Relaxed structures: P4/nmm AgLaOS(001) on P63/mmc LaSeF(10-14)

4 cells of AgLaOS(001) on 1 of LaSeF(10-14), with [100] along [1-210]; the film is strained by +3.8% and +3.1% in the plane and −4.1% along its normal. The learned potential PET-MAD placed the film on the substrate, for up to three pairs of terminations. DFT then relaxed up to 6 Å on each side of the interface, with the rest of the substrate held and the rest of the film rigid, and the same atoms of each slab alone.

The interface (16 Ag, 22 F, 38 La, 16 O, 16 S and 22 Se atoms), relaxed in r2SCAN+rVV10:
130
Lattice="4.2054 0 0 0 16.7137 0 0 0 51.2" pbc="T T F"
F 2.105 4.734 6.751
La 0.001 4.572 7.822
Se 4.199 1.683 8.318
F 4.204 6.857 8.267
Se 0.004 10.049 8.438
La 4.202 15.26 9.227
La 2.109 8.207 9.288
F 2.098 16.322 9.258
Se 2.103 4.905 10.032
Se 2.101 13.297 10.02
La 2.102 1.845 10.559
F 2.11 10.097 10.783
La 0.007 11.12 11.182
F 0.001 2.86 11.262
Se 0.001 7.976 11.8
Se 4.199 16.455 11.844
F 0.001 13.331 12.403
La 0 4.961 12.458
F 2.103 5.97 13.035
La 2.103 14.327 13.035
Se 2.103 2.85 13.63
Se 2.103 11.207 13.63
La 2.103 8.086 14.225
F 2.103 16.443 14.225
La 0 0.788 14.82
F 0 9.145 14.82
Se 0 6.024 15.415
Se 0 14.381 15.415
F 0 2.904 16.01
La 0 11.261 16.01
La 2.103 3.962 16.605
F 2.103 12.319 16.605
Se 2.103 0.842 17.2
Se 2.103 9.199 17.2
F 2.103 6.078 17.796
La 2.103 14.435 17.796
La 0 7.136 18.391
F 0 15.493 18.391
Se 0 4.016 18.986
Se 0 12.373 18.986
La 0 0.896 19.581
F 0 9.253 19.581
F 2.103 1.954 20.176
La 2.103 10.311 20.176
Se 2.103 7.191 20.771
Se 2.103 15.547 20.771
La 2.101 4.085 21.389
F 2.103 12.428 21.35
La 4.204 13.529 21.881
F 4.203 5.134 22.066
Se 4.201 2.084 22.603
Se 0.004 10.369 22.554
F 4.201 15.684 23.033
La 4.203 7.218 23.282
La 2.096 0.035 23.65
F 2.099 8.251 23.782
Se 2.098 13.724 24.172
Se 2.106 5.04 24.562
La 2.121 10.428 24.9
F 2.09 2.023 25.123
F 0.033 11.528 25.507
La 4.193 2.946 25.906
Se 4.186 16.606 25.994
Se 4.194 8.423 26.115
La 0.004 13.712 26.428
F 2.154 12.303 26.601
Ag 2.031 5.727 26.97
Ag 2.088 0.327 27.747
Ag 2.101 8.399 27.744
S 2.087 2.712 28.253
S 1.986 14.657 28.701
Ag 1.954 12.291 28.842
S 1.974 6.106 29.332
S 1.95 10.074 29.578
La 4.066 3.816 30.659
La 4.07 16.217 30.746
La 4.072 7.864 30.758
La 4.066 11.947 31.008
O 4.071 1.597 31.814
O 1.969 3.669 31.889
O 4.067 14.176 31.91
O 1.967 16.251 31.865
O 4.07 5.781 31.974
O 1.966 7.881 32.018
O 4.066 9.97 32.101
O 1.962 12.122 32.068
La 1.965 1.617 33.124
La 1.965 5.796 33.124
La 1.965 9.974 33.124
La 1.965 14.153 33.124
S 4.068 3.704 34.622
S 4.068 7.883 34.622
S 4.068 12.061 34.622
S 4.068 16.239 34.622
Ag 4.067 1.616 36.284
Ag 1.965 3.705 36.28
Ag 4.067 5.794 36.284
Ag 1.965 7.884 36.28
Ag 4.067 9.973 36.284
Ag 1.965 12.062 36.28
Ag 4.067 14.151 36.284
Ag 1.965 16.24 36.28
S 1.966 1.616 37.943
S 1.966 5.794 37.943
S 1.966 9.973 37.943
S 1.966 14.151 37.943
La 4.068 3.706 39.45
La 4.068 7.885 39.45
La 4.068 12.063 39.45
La 4.068 16.242 39.45
O 4.066 1.615 40.639
O 1.964 3.705 40.603
O 4.066 5.793 40.639
O 1.964 7.883 40.603
O 4.066 9.972 40.639
O 1.964 12.062 40.603
O 4.066 14.15 40.639
O 1.964 16.24 40.603
La 1.964 1.617 41.747
La 1.964 5.796 41.747
La 1.964 9.974 41.747
La 1.964 14.152 41.747
S 4.057 3.692 43.4
S 4.057 7.87 43.4
S 4.057 12.049 43.4
S 4.057 16.227 43.4
Ag 4.061 1.604 44.474
Ag 4.061 5.782 44.474
Ag 4.061 9.961 44.474
Ag 4.061 14.139 44.474

The strained slab of P4/nmm AgLaOS(001) alone (16 Ag, 16 La, 16 O and 16 S atoms), relaxed in r2SCAN+rVV10:
64
Lattice="4.2054 0 0 0 16.7137 0 0 0 30.24" pbc="T T F"
Ag 1.954 3.731 6.939
Ag 1.952 7.911 6.937
Ag 1.948 12.09 6.94
Ag 1.953 16.268 6.935
S 1.888 1.641 8.01
S 2.026 5.821 8.008
S 1.874 9.999 8.008
S 2.015 14.18 8.01
La 4.056 3.72 9.635
La 4.055 7.899 9.635
La 4.054 12.077 9.635
La 4.055 16.256 9.635
O 4.051 1.633 10.813
O 1.954 3.723 10.781
O 4.061 5.812 10.813
O 1.953 7.901 10.78
O 4.05 9.99 10.813
O 1.952 12.079 10.781
O 4.06 14.168 10.813
O 1.953 16.258 10.781
La 1.953 1.634 11.959
La 1.953 5.812 11.959
La 1.953 9.991 11.959
La 1.953 14.169 11.959
S 4.056 3.721 13.457
S 4.056 7.899 13.457
S 4.056 12.078 13.457
S 4.056 16.256 13.457
Ag 4.054 1.632 15.119
Ag 1.952 3.722 15.115
Ag 4.054 5.81 15.119
Ag 1.952 7.9 15.115
Ag 4.054 9.989 15.119
Ag 1.952 12.078 15.115
Ag 4.054 14.167 15.119
Ag 1.952 16.257 15.115
S 1.954 1.632 16.778
S 1.954 5.811 16.778
S 1.954 9.989 16.778
S 1.954 14.168 16.778
La 4.056 3.723 18.285
La 4.056 7.901 18.285
La 4.056 12.08 18.285
La 4.056 16.258 18.285
O 1.951 3.721 19.438
O 1.951 7.9 19.438
O 1.951 12.078 19.438
O 1.951 16.257 19.438
O 4.054 1.631 19.474
O 4.054 5.81 19.474
O 4.054 9.988 19.474
O 4.054 14.167 19.474
La 1.952 1.634 20.582
La 1.952 5.812 20.582
La 1.952 9.991 20.582
La 1.952 14.169 20.582
S 4.045 3.708 22.235
S 4.045 7.887 22.235
S 4.045 12.065 22.235
S 4.045 16.244 22.235
Ag 4.048 1.62 23.308
Ag 4.048 5.799 23.308
Ag 4.048 9.977 23.308
Ag 4.048 14.156 23.308
